Relaxed point defects in Hf7ZrO16 (P1)

Each is one defect in a periodic cell, named by the atoms that it adds and removes. Nearby atoms may have rearranged, and its site needn't be the most stable one. Unless it was free, the lattice is the bulk crystal's, which may come from another functional.

One interstitial Cu atom (CuHf28O64Zr4, charge +3, atomic moments summing to 1.9 μB), loosely relaxed in r2SCAN:
97
Lattice="-7.1826 7.1417 -0.0008 -0.0056 0.004 -10.5035 -10.6806 -3.5821 5.2514" pbc="T T T"
O -5.28 3.786 -9.191
O -1.614 0.242 -9.134
O -7.031 5.566 -8.977
O -3.506 1.939 -8.703
O -7.329 2.475 -8.503
O -3.649 -1.153 -8.42
Zr -5.446 1.898 -7.915
Hf -8.861 5.479 -7.892
Hf -5.431 5.376 -7.668
Hf -12.53 5.314 -7.562
Hf -8.976 1.786 -7.534
O -9.52 3.751 -7.02
O -5.765 0.16 -6.928
O -1.835 -0.057 -6.553
O -5.377 3.518 -6.564
O -9.01 -0.088 -6.527
O -12.606 3.471 -6.522
O -7.241 5.213 -6.364
O -7.21 -1.862 -6.338
O -10.774 1.701 -6.287
O -3.287 1.876 -5.866
O -7.621 1.951 -5.893
O -11.307 5.486 -5.821
O -11.151 -1.608 -5.715
Hf -7.147 -0.03 -5.277
Hf -10.727 3.551 -5.262
Hf -7.123 7.025 -5.336
Hf -14.326 0.104 -5.184
Hf -3.59 0.01 -4.905
Hf -10.569 0.143 -4.88
Hf -14.181 3.701 -4.941
Hf -7.056 3.654 -4.949
O -8.973 -2.93 -4.396
O -12.563 0.637 -4.368
O -5.451 0.685 -4.371
O -9.013 4.208 -4.407
O -1.58 0.208 -4.01
O -8.713 0.214 -3.901
O -5.191 3.702 -3.927
O -12.33 3.756 -3.899
O -6.92 -1.593 -3.71
O -10.524 1.981 -3.682
O -6.961 5.539 -3.742
O -3.356 1.81 -3.353
O -14.377 2.402 -3.269
O -3.64 -1.143 -3.196
O -7.24 2.463 -3.207
O -10.789 -1.057 -3.134
Zr -8.804 -1.678 -2.656
Hf -12.385 1.923 -2.668
Hf -5.291 1.909 -2.607
Zr -8.838 5.455 -2.645
Hf -12.501 -1.76 -2.322
Hf -8.93 1.803 -2.328
Hf -12.534 5.346 -2.301
Hf -5.393 5.35 -2.325
Hf -1.849 1.813 -1.911
O -5.889 0.192 -1.751
O -13.088 0.276 -1.782
O -16.713 3.754 -1.824
O -9.494 3.769 -1.766
O -8.981 -0.041 -1.266
O -12.614 3.495 -1.267
O -5.445 3.513 -1.296
O -1.886 -0.101 -1.194
O -7.204 -1.848 -1.069
O -10.778 1.753 -1.057
O -7.231 5.282 -1.093
O -3.625 1.784 -0.789
O -14.959 2.145 -0.665
O -11.135 -1.557 -0.557
O -7.698 1.97 -0.592
O -11.333 5.561 -0.555
Hf -14.388 0.326 -0.086
Hf -7.135 0.001 -0.045
Hf -10.751 3.622 -0.022
Hf -7.177 7.104 0.011
Hf -10.43 0.252 0.268
Hf -7.106 3.699 0.265
Hf -14.182 3.76 0.327
Hf -3.49 0.095 0.413
Cu -12.48 -1.492 0.756
O -12.542 0.491 0.807
O -9.056 4.274 0.835
O -9.002 -2.885 0.862
O -5.484 0.626 0.888
O -8.727 0.166 1.386
O -12.335 3.751 1.363
O -6.952 -1.618 1.586
O -10.544 1.954 1.552
O -14.359 2.292 1.906
O -10.954 -1.107 2.053
Hf -8.8 -1.7 2.62
Zr -12.391 1.884 2.641
O -16.651 3.747 3.47
O -13.052 0.209 3.578
O -14.847 2.011 4.628

One interstitial Cu atom (CuHf28O64Zr4, charge -1), loosely relaxed in r2SCAN:
97
Lattice="-7.1826 7.1417 -0.0008 -0.0056 0.004 -10.5035 -10.6806 -3.5821 5.2514" pbc="T T T"
O -1.612 0.192 -9.196
O -5.188 3.774 -9.114
O -3.4 1.965 -8.936
O -6.972 5.57 -8.939
O -3.663 -1.089 -8.418
O -7.266 2.512 -8.435
Hf -8.852 5.518 -8.004
Zr -5.264 1.874 -7.862
Hf -8.921 1.786 -7.523
Hf -12.563 5.33 -7.54
Hf -5.398 5.343 -7.516
O -5.964 0.155 -7.057
O -9.53 3.842 -6.942
O -1.761 0.015 -6.626
O -8.982 -0.062 -6.52
O -12.627 3.444 -6.455
O -5.395 3.483 -6.467
O -7.24 -1.894 -6.306
O -10.758 1.719 -6.274
O -3.62 1.667 -6.295
O -7.222 5.219 -6.294
O -7.583 1.939 -5.874
O -11.544 5.567 -5.778
Cu -9.014 5.127 -5.379
Hf -7.111 -0.028 -5.265
Hf -0.03 0.013 -5.259
Hf -10.854 3.533 -5.19
Hf -3.56 3.522 -5.25
Hf -3.386 0.042 -4.903
Hf -10.599 0.118 -4.912
Hf -14.228 3.685 -4.905
Hf -6.909 3.538 -4.835
O -9.004 -2.888 -4.403
O -12.629 0.655 -4.377
O -5.418 0.673 -4.397
O -8.92 3.496 -4.124
O -8.737 0.243 -3.942
O -1.47 0.385 -3.796
O -5.095 3.736 -3.832
O -12.362 3.768 -3.82
O -6.952 -1.589 -3.662
O -3.341 1.956 -3.691
O -6.958 5.458 -3.709
O -10.677 1.873 -3.616
O -10.791 -1.108 -3.203
O -14.407 2.465 -3.165
O -3.716 -1.002 -3.102
O -7.058 2.333 -3.127
Zr -8.906 5.499 -2.756
Zr -8.82 -1.651 -2.611
Hf -5.145 1.834 -2.622
Hf -12.444 1.893 -2.584
Hf -8.934 1.948 -2.416
Hf -12.483 -1.758 -2.331
Hf -5.396 5.332 -2.281
Hf -5.377 -1.783 -2.248
O -13.074 0.176 -1.751
O -5.897 0.182 -1.729
O -16.627 3.735 -1.746
O -9.593 3.818 -1.727
O -1.848 -0.086 -1.259
O -8.98 -0.003 -1.301
O -12.623 3.495 -1.222
O -5.428 3.46 -1.245
O -7.211 -1.844 -1.022
O -10.816 1.73 -1.029
O -3.615 1.699 -1.045
O -7.201 5.264 -1.047
O -11.202 -1.549 -0.574
O -7.75 2.038 -0.577
O -14.831 1.961 -0.538
O -11.342 5.547 -0.512
Hf -7.168 0.045 -0.04
Hf -10.752 3.563 0
Hf -3.616 3.56 -0.002
Hf -7.182 7.124 -0.049
Hf -10.559 0.148 0.311
Hf -3.469 0.113 0.308
Hf -7.029 3.691 0.32
Hf -14.211 3.686 0.353
O -5.459 0.704 0.837
O -9.01 -2.888 0.872
O -12.559 0.681 0.85
O -9.037 4.27 0.856
O -8.712 0.223 1.364
O -12.34 3.762 1.388
O -6.963 -1.6 1.578
O -10.496 2.014 1.594
O -10.757 -1.001 2.102
O -14.395 2.479 2.087
Hf -8.807 -1.66 2.614
Zr -12.385 1.879 2.618
Hf -12.434 -1.787 2.97
O -13.077 0.19 3.502
O -16.667 3.756 3.459
O -11.224 -1.596 4.694
O -14.886 1.975 4.722

One interstitial Cu atom (CuHf28O64Zr4, charge -3), loosely relaxed in r2SCAN:
97
Lattice="-7.1826 7.1417 -0.0008 -0.0056 0.004 -10.5035 -10.6806 -3.5821 5.2514" pbc="T T T"
O -5.192 3.846 -9.204
O -1.6 0.232 -9.071
O -3.438 1.996 -8.937
O -7.078 5.484 -8.83
O -3.667 -1.08 -8.411
O -7.234 2.549 -8.448
Zr -5.303 1.943 -7.881
Hf -8.873 5.478 -7.857
Hf -8.887 1.776 -7.539
Hf -1.895 1.788 -7.503
Hf -12.528 5.314 -7.51
O -5.927 0.163 -7.032
O -9.517 3.769 -7.008
O -8.933 -0.113 -6.555
O -5.447 3.603 -6.575
O -12.518 3.441 -6.485
O -1.937 -0.112 -6.447
O -7.135 -1.947 -6.264
O -10.703 1.66 -6.319
O -3.725 1.718 -6.285
O -7.255 5.339 -6.243
O -7.636 1.997 -5.85
O -11.33 5.541 -5.773
Hf -7.162 -0.072 -5.308
Hf -10.726 3.512 -5.253
Hf -10.667 -3.416 -5.232
Hf -0.103 0.022 -5.179
Hf -10.546 0.028 -4.929
Hf -3.522 0.121 -4.897
Hf -14.107 3.611 -4.902
Hf -7.056 3.726 -4.94
O -12.607 0.726 -4.444
O -5.483 0.685 -4.398
O -9.074 4.227 -4.391
O -16.087 3.697 -4.17
O -5.207 3.833 -3.957
O -8.657 0.349 -3.899
O -1.655 0.217 -3.822
O -12.278 3.759 -3.845
O -6.953 -1.63 -3.726
O -10.513 1.961 -3.703
O -3.455 1.995 -3.668
O -7.123 5.476 -3.599
O -3.702 -1.081 -3.164
O -7.225 2.525 -3.191
O -10.952 -0.914 -3.074
O -14.253 2.402 -3.137
Zr -8.963 -1.64 -3.024
Hf -12.331 1.821 -2.647
Hf -5.3 1.946 -2.638
Zr -8.899 5.467 -2.562
Hf -16.059 1.921 -2.365
Hf -8.901 1.778 -2.328
Hf -1.871 1.778 -2.278
Hf -12.553 5.327 -2.257
O -13.142 0.189 -1.791
O -5.921 0.196 -1.785
O -9.508 3.73 -1.745
O -16.732 3.849 -1.686
O -8.888 -0.027 -1.353
O -5.443 3.568 -1.333
O -1.906 -0.065 -1.204
O -12.508 3.425 -1.237
O -10.748 1.633 -1.079
O -3.71 1.707 -1.045
O -7.208 5.376 -0.996
O -7.011 -1.916 -0.909
O -14.797 2.004 -0.592
O -7.657 2.03 -0.572
O -11.27 5.534 -0.56
O -11.542 -1.577 -0.493
Cu -8.92 -1.966 -0.309
Hf -14.282 0.032 -0.034
Hf -7.146 0.014 -0.015
Hf -10.701 3.495 -0.018
Hf -10.518 0.024 0.315
Hf -7.039 3.767 0.304
Hf -3.463 0.114 0.352
Hf -14.045 3.564 0.425
O -12.559 0.665 0.822
O -5.445 0.652 0.86
O -9.061 4.276 0.853
O -16.076 3.551 1.243
O -12.22 3.748 1.41
O -8.612 0.339 1.453
O -10.458 1.938 1.524
O -6.922 -1.687 1.617
O -10.835 -1.048 2.132
O -14.197 2.337 2.119
Hf -8.85 -1.66 2.42
Zr -12.273 1.8 2.629
Hf -16.071 1.978 2.868
O -13.075 0.146 3.471
O -16.673 3.898 3.6
O -14.808 1.993 4.632
O -11.45 -1.569 4.715
Hf -14.294 0.023 5.197

One interstitial Cu atom (CuHf28O64Zr4, charge -2, atomic moments summing to 0.8 μB), loosely relaxed in r2SCAN:
97
Lattice="-7.1826 7.1417 -0.0008 -0.0056 0.004 -10.5035 -10.6806 -3.5821 5.2514" pbc="T T T"
O -1.607 0.19 -9.169
O -5.188 3.771 -9.118
O -3.4 1.964 -8.937
O -6.975 5.565 -8.937
O -3.668 -1.088 -8.399
O -7.262 2.505 -8.446
Zr -5.268 1.879 -7.864
Hf -8.865 5.49 -7.945
Hf -8.926 1.789 -7.529
Hf -12.573 5.331 -7.541
Hf -5.406 5.352 -7.518
O -5.981 0.162 -7.069
O -9.565 3.726 -7.042
O -1.765 0.039 -6.611
O -8.988 -0.069 -6.506
O -12.636 3.449 -6.472
O -5.398 3.497 -6.474
O -7.256 -1.897 -6.313
O -10.79 1.685 -6.3
O -3.633 1.674 -6.3
O -7.271 5.191 -6.325
O -7.573 1.936 -5.875
O -11.613 5.592 -5.766
Hf -7.105 -0.031 -5.27
Hf -3.56 3.525 -5.255
Cu -9.01 5.195 -5.304
Hf -0.045 0.013 -5.25
Hf -10.83 3.564 -5.234
Hf -3.392 0.041 -4.908
Hf -10.587 0.124 -4.918
Hf -14.209 3.688 -4.904
Hf -6.916 3.548 -4.838
O -8.998 -2.894 -4.396
O -12.629 0.649 -4.378
O -5.419 0.672 -4.393
O -8.907 3.518 -4.133
O -8.725 0.236 -3.94
O -1.456 0.407 -3.767
O -5.09 3.727 -3.834
O -12.349 3.77 -3.821
O -6.947 -1.594 -3.663
O -3.341 1.953 -3.693
O -6.901 5.473 -3.703
O -10.659 1.864 -3.627
O -10.784 -1.107 -3.2
O -14.406 2.466 -3.164
O -3.705 -0.993 -3.094
O -7.057 2.334 -3.129
Zr -8.874 5.511 -2.738
Zr -8.814 -1.651 -2.611
Hf -5.144 1.833 -2.626
Hf -12.43 1.899 -2.601
Hf -8.932 1.958 -2.42
Hf -12.477 -1.753 -2.33
Hf -5.362 -1.784 -2.254
Hf -5.387 5.332 -2.274
O -13.075 0.185 -1.756
O -5.903 0.18 -1.734
O -16.637 3.73 -1.742
O -9.594 3.814 -1.729
O -8.976 -0.004 -1.303
O -1.846 -0.079 -1.229
O -12.617 3.494 -1.225
O -5.428 3.458 -1.243
O -7.21 -1.85 -1.026
O -10.814 1.726 -1.044
O -3.622 1.691 -1.041
O -7.197 5.267 -1.045
O -11.206 -1.54 -0.572
O -7.75 2.037 -0.578
O -14.832 1.964 -0.535
O -11.345 5.55 -0.503
Hf -7.165 0.04 -0.043
Hf -10.744 3.559 -0.002
Hf -3.616 3.559 -0.001
Hf -7.187 7.121 -0.03
Hf -3.454 0.106 0.324
Hf -10.554 0.151 0.306
Hf -7.037 3.695 0.325
Hf -14.212 3.684 0.357
O -12.564 0.682 0.846
O -5.456 0.703 0.835
O -9.004 -2.884 0.88
O -9.037 4.273 0.852
O -8.709 0.205 1.355
O -12.337 3.756 1.383
O -6.958 -1.598 1.572
O -10.497 1.987 1.556
O -10.76 -0.986 2.113
O -14.393 2.48 2.089
Hf -8.813 -1.662 2.611
Zr -12.371 1.875 2.618
Hf -12.437 -1.786 2.982
O -13.101 0.188 3.493
O -16.671 3.759 3.472
O -11.231 -1.593 4.707
O -14.876 1.977 4.731

One interstitial Cu atom (CuHf28O64Zr4, atomic moments summing to 0.8 μB), loosely relaxed in r2SCAN:
97
Lattice="-7.1826 7.1417 -0.0008 -0.0056 0.004 -10.5035 -10.6806 -3.5821 5.2514" pbc="T T T"
O -1.596 0.183 -9.166
O -5.183 3.766 -9.126
O -6.959 5.558 -8.96
O -3.383 1.963 -8.923
O -3.644 -1.108 -8.441
O -7.254 2.497 -8.437
Hf -8.837 5.479 -8.04
Zr -5.254 1.881 -7.867
Hf -8.918 1.787 -7.539
Hf -12.517 5.333 -7.526
Hf -5.397 5.344 -7.527
O -5.902 0.152 -7.006
O -9.545 3.795 -6.992
O -1.807 -0.058 -6.561
O -8.969 -0.073 -6.503
O -12.606 3.456 -6.472
O -5.418 3.494 -6.478
O -7.202 -1.885 -6.293
O -10.78 1.663 -6.293
O -3.623 1.702 -6.274
O -7.237 5.232 -6.311
O -7.632 1.953 -5.846
O -11.342 5.533 -5.773
Cu -9.164 5.304 -5.466
Hf -7.134 -0.026 -5.258
Hf -10.856 3.421 -5.219
Hf -10.59 0.083 -4.897
Hf -6.966 3.605 -4.882
Hf -14.222 3.68 -4.907
Hf -3.452 0.158 -4.845
O -8.998 -2.889 -4.395
O -12.605 0.67 -4.385
O -5.449 0.689 -4.371
O -9.011 3.797 -4.266
O -8.732 0.211 -3.903
O -5.156 3.756 -3.854
O -1.521 0.395 -3.812
O -12.349 3.739 -3.849
O -6.935 -1.601 -3.663
O -3.399 1.992 -3.651
O -6.98 5.512 -3.712
O -10.613 1.887 -3.637
O -10.799 -1.115 -3.182
O -7.166 2.405 -3.15
O -14.397 2.459 -3.166
O -3.695 -1.046 -3.13
Zr -8.896 5.503 -2.697
Zr -8.806 -1.672 -2.611
Hf -12.426 1.878 -2.597
Hf -5.225 1.878 -2.604
Hf -12.481 -1.788 -2.295
Hf -5.364 -1.791 -2.261
Hf -8.939 1.839 -2.325
Hf -5.403 5.35 -2.291
O -13.073 0.173 -1.755
O -5.906 0.181 -1.736
O -16.641 3.732 -1.743
O -9.545 3.759 -1.744
O -8.981 -0.034 -1.265
O -1.857 -0.067 -1.238
O -12.601 3.486 -1.237
O -5.443 3.485 -1.249
O -7.214 5.277 -1.055
O -7.196 -1.86 -1.021
O -10.811 1.701 -1.036
O -3.645 1.71 -1.035
O -11.215 -1.574 -0.563
O -7.711 1.995 -0.562
O -14.836 1.973 -0.543
O -11.311 5.542 -0.536
Hf -10.683 -3.56 0.009
Hf -14.265 -0.014 0.002
Hf -7.142 0.013 -0.011
Hf -10.746 3.551 -0.021
Hf -3.605 3.568 -0.002
Hf -7.178 7.131 -0.044
Hf -10.563 0.125 0.334
Hf -3.458 0.117 0.31
Hf -7.017 3.683 0.307
Hf -14.189 3.686 0.356
O -9.022 4.246 0.833
O -8.988 -2.877 0.876
O -12.562 0.661 0.853
O -5.443 0.683 0.857
O -8.703 0.201 1.376
O -12.324 3.758 1.379
O -6.929 -1.603 1.595
O -10.496 1.989 1.575
O -10.754 -1.024 2.111
O -14.391 2.466 2.075
Hf -8.786 -1.66 2.625
Zr -12.388 1.872 2.601
Hf -12.455 -1.777 2.976
O -13.083 0.19 3.502
O -16.651 3.763 3.472
O -11.235 -1.6 4.7
O -14.874 1.977 4.71

One interstitial Cu atom (CuHf28O64Zr4, charge +2, atomic moments summing to 0.9 μB), loosely relaxed in r2SCAN:
97
Lattice="-7.1826 7.1417 -0.0008 -0.0056 0.004 -10.5035 -10.6806 -3.5821 5.2514" pbc="T T T"
O -1.598 0.175 -9.134
O -5.177 3.769 -9.121
O -3.382 1.965 -8.94
O -6.982 5.536 -8.912
O -3.647 -1.137 -8.455
O -7.248 2.485 -8.396
Zr -5.253 1.886 -7.878
Hf -8.848 5.469 -7.894
Hf -5.375 -1.778 -7.616
Hf -8.961 1.789 -7.591
Hf -1.806 1.766 -7.544
O -5.951 0.169 -7.024
O -9.549 3.779 -7.033
O -1.868 -0.089 -6.507
O -8.986 -0.048 -6.523
O -12.609 3.533 -6.543
O -5.421 3.513 -6.484
O -7.226 -1.902 -6.318
O -3.64 1.705 -6.296
O -7.233 5.29 -6.289
O -10.785 1.746 -6.209
O -11.359 5.616 -5.854
O -7.591 2.014 -5.825
Hf -10.87 3.716 -5.351
Hf -7.093 -0.102 -5.296
Hf -10.715 0.033 -4.937
Hf -3.455 0.139 -4.909
Hf -14.218 3.658 -4.923
Hf -6.872 3.795 -4.93
Cu -8.923 2.105 -4.537
O -9.018 4.078 -4.452
O -8.993 -2.934 -4.387
O -12.599 0.667 -4.369
O -5.449 0.665 -4.377
O -8.733 0.235 -3.966
O -1.599 0.168 -3.885
O -12.353 3.725 -3.906
O -5.132 3.763 -3.845
O -6.941 -1.601 -3.698
O -3.402 1.94 -3.666
O -6.983 5.518 -3.681
O -10.514 1.914 -3.539
O -3.641 -1.203 -3.241
O -10.789 -1.122 -3.189
O -14.376 2.456 -3.168
O -7.262 2.483 -3.135
Zr -8.811 -1.705 -2.625
Hf -12.409 1.892 -2.614
Hf -5.27 1.875 -2.619
Zr -8.845 5.439 -2.61
Hf -1.817 1.74 -2.302
Hf -16.062 1.773 -2.299
Hf -12.535 5.337 -2.295
Hf -5.383 5.348 -2.264
Hf -8.923 1.782 -2.016
O -5.936 0.173 -1.752
O -16.64 3.742 -1.752
O -13.033 0.179 -1.747
O -9.494 3.741 -1.696
O -1.861 -0.109 -1.257
O -12.574 3.482 -1.271
O -8.996 -0.109 -1.206
O -5.444 3.473 -1.236
O -3.663 1.673 -1.056
O -7.183 -1.892 -1.046
O -7.222 5.261 -1.027
O -10.779 1.711 -0.944
O -11.26 -1.609 -0.555
O -14.837 1.958 -0.551
O -11.302 5.551 -0.579
O -7.657 1.953 -0.459
Hf -10.696 -3.565 -0.009
Hf -7.128 -0.061 0.025
Hf -14.245 -0.02 -0.014
Hf -3.609 3.525 -0.011
Hf -10.761 3.591 0.037
Hf -7.19 7.108 -0.005
Hf -3.448 0.1 0.33
Hf -14.21 3.663 0.33
Hf -10.608 0.08 0.372
Hf -7.025 3.702 0.374
O -9.001 -2.9 0.869
O -12.58 0.633 0.892
O -5.429 0.628 0.88
O -9.026 4.232 0.876
O -12.356 3.765 1.349
O -8.742 0.187 1.377
O -6.969 -1.607 1.57
O -10.553 1.959 1.625
O -10.792 -1.142 2.091
O -14.396 2.459 2.073
Hf -8.818 -1.683 2.629
Zr -12.426 1.866 2.644
O -13.015 0.131 3.534
O -16.65 3.737 3.499
O -11.263 -1.653 4.691
O -14.808 1.943 4.687

One interstitial Cu atom (CuHf56O128Zr8, charge +1), relaxed in r2SCAN:
193
Lattice="14.2748 0.0092 0.0008 -0.0905 14.2927 -0.0008 -7.0865 -7.155 10.5035" pbc="T T T"
Hf -0.042 7.153 0.009
Hf 7.097 7.187 0.001
Hf 3.503 10.7 0.004
Hf 10.641 10.717 0.01
Hf 14.176 14.296 0.002
Hf 3.641 0.077 0.344
Hf 10.829 0.116 0.347
Hf 0.076 3.697 0.348
Hf 7.375 3.813 0.328
Hf 3.661 7.276 0.356
Hf 10.792 7.27 0.352
Hf 0.052 10.838 0.353
Hf 7.195 10.827 0.359
Cu 5.424 2.174 0.673
O 5.223 4.315 0.845
O 1.697 0.655 0.878
O 8.839 0.662 0.883
O 12.387 4.275 0.882
O 1.667 7.812 0.872
O 8.8 7.829 0.87
O 5.204 11.403 0.877
O 12.34 11.421 0.877
O 5.565 0.146 1.39
O 12.688 0.193 1.387
O 1.945 3.766 1.363
O 9.136 3.788 1.393
O 5.517 7.334 1.395
O 12.651 7.341 1.394
O 1.919 10.916 1.377
O 9.057 10.917 1.382
O 3.761 1.94 1.639
O 10.9 1.976 1.584
O 0.161 5.545 1.604
O 7.321 5.552 1.591
O 3.724 9.116 1.581
O 10.865 9.128 1.587
O 0.118 12.69 1.601
O 7.265 12.681 1.586
O 3.497 -1.112 2.095
O 10.635 -1.093 2.096
O -0.111 2.474 2.084
O 7 2.51 2.088
O 3.452 6.033 2.087
O 10.594 6.064 2.105
O -0.148 9.624 2.087
O 6.987 9.62 2.085
Hf -1.652 -1.674 2.63
Hf 5.487 -1.683 2.627
Zr 9.03 1.885 2.645
Hf -1.695 5.479 2.639
Hf 5.44 5.473 2.628
Zr 1.847 9.038 2.641
Zr 8.996 9.043 2.642
Zr 1.87 1.896 2.651
Hf 1.798 -1.801 2.978
Hf 8.942 -1.793 2.971
Hf -1.797 1.779 2.977
Hf 1.752 5.358 2.974
Hf 8.911 5.369 2.997
Hf -1.833 8.929 2.98
Hf 5.301 8.929 2.982
Hf 5.343 1.78 3.171
O 1.23 0.177 3.518
O 8.339 0.179 3.516
O -2.374 3.765 3.504
O 4.774 3.769 3.535
O 1.176 7.319 3.515
O 8.317 7.323 3.516
O -2.419 10.913 3.5
O 4.717 10.913 3.503
O -1.847 -0.081 4.009
O 1.704 3.511 4.018
O 8.833 3.506 4.024
O -1.892 7.064 4.015
O 5.241 7.062 4.006
O 1.655 10.651 4.021
O 8.795 10.656 4.014
O 5.28 -0.106 4.058
O -0.058 -1.87 4.219
O 7.081 -1.88 4.213
O 10.638 1.711 4.225
O -0.106 5.274 4.223
O 7.036 5.279 4.219
O 3.462 8.857 4.234
O 10.601 8.864 4.232
O 3.511 1.722 4.283
O 3.016 -1.589 4.729
O 10.159 -1.579 4.714
O -0.551 1.98 4.705
O 2.974 5.566 4.721
O 10.121 5.56 4.729
O -0.595 9.125 4.704
O 6.537 9.123 4.704
O 6.61 1.973 4.758
Hf -3.543 -3.572 5.251
Hf 3.596 -3.573 5.26
Hf 0.002 -0.009 5.256
Hf 7.151 -0.041 5.283
Hf -3.584 3.563 5.253
Hf 3.54 3.601 5.289
Hf -0.042 7.139 5.259
Hf 7.088 7.14 5.255
Hf 0.153 -3.463 5.592
Hf 7.282 -3.471 5.59
Hf -3.446 0.115 5.596
Hf 3.682 0.105 5.632
Hf 0.093 3.685 5.601
Hf 7.258 3.713 5.618
Hf -3.495 7.264 5.599
Hf 3.644 7.268 5.605
O -1.837 -2.908 6.115
O 5.298 -2.905 6.128
O 1.7 0.68 6.14
O 8.842 0.68 6.135
O -1.888 4.24 6.125
O 5.261 4.239 6.131
O 1.657 7.836 6.135
O 8.791 7.838 6.126
O 2.01 -3.387 6.642
O 9.139 -3.383 6.626
O -1.585 0.196 6.624
O 5.562 0.204 6.648
O 1.952 3.759 6.643
O 9.111 3.771 6.644
O -1.633 7.348 6.626
O 5.506 7.345 6.63
O 0.222 -1.599 6.832
O 7.353 -1.599 6.824
O -3.384 1.967 6.844
O 0.171 5.548 6.838
O 7.318 5.551 6.835
O -3.432 9.115 6.842
O 3.75 1.975 6.872
O 3.701 9.116 6.861
O -0.049 -4.68 7.326
O 7.085 -4.676 7.341
O -3.647 -1.102 7.326
O -0.095 2.469 7.345
O 3.446 6.033 7.33
O -3.695 6.059 7.345
O 3.499 -1.095 7.35
O 7.052 2.494 7.358
Hf -5.208 -5.259 7.872
Hf 1.931 -5.251 7.885
Zr -1.65 -1.676 7.875
Zr 5.494 -1.676 7.902
Hf -5.244 1.9 7.883
Hf 1.897 1.905 7.89
Zr -1.703 5.463 7.89
Zr 5.442 5.463 7.895
Hf -1.754 -5.365 8.182
Hf 5.392 -5.374 8.222
Hf -5.352 -1.766 8.195
Hf 1.813 -1.771 8.214
Hf -1.793 1.778 8.215
Hf 5.354 1.784 8.231
Hf -5.383 5.348 8.226
Hf 1.766 5.34 8.221
O -2.332 -3.4 8.739
O -5.937 0.2 8.742
O 4.829 -3.401 8.769
O 1.227 0.201 8.755
O -2.374 3.743 8.76
O 4.766 3.75 8.768
O -5.968 7.327 8.754
O 1.201 7.311 8.753
O -5.408 -3.628 9.228
O 1.778 -3.623 9.259
O -1.844 -0.07 9.269
O 5.292 -0.064 9.281
O -5.432 3.486 9.263
O 1.703 3.486 9.267
O -1.861 7.109 9.271
O 5.244 7.078 9.273
O -3.654 -5.447 9.462
O 3.53 -5.445 9.475
O 7.096 -1.851 9.481
O -0.02 -1.841 9.473
O -3.648 1.691 9.47
O 3.495 1.701 9.481
O -0.084 5.257 9.473
O 7.057 5.282 9.482
O -0.336 -5.14 9.869
O -4.121 -1.56 9.929
O -4.135 5.534 9.95
O 6.624 -5.16 9.968
O 3.04 -1.589 9.969
O -0.57 1.984 9.966
O 6.574 1.988 9.978
O 2.987 5.55 9.964
Hf -3.632 -3.501 10.435
Hf 3.627 -3.583 10.5
Hf 0.005 7.074 10.487
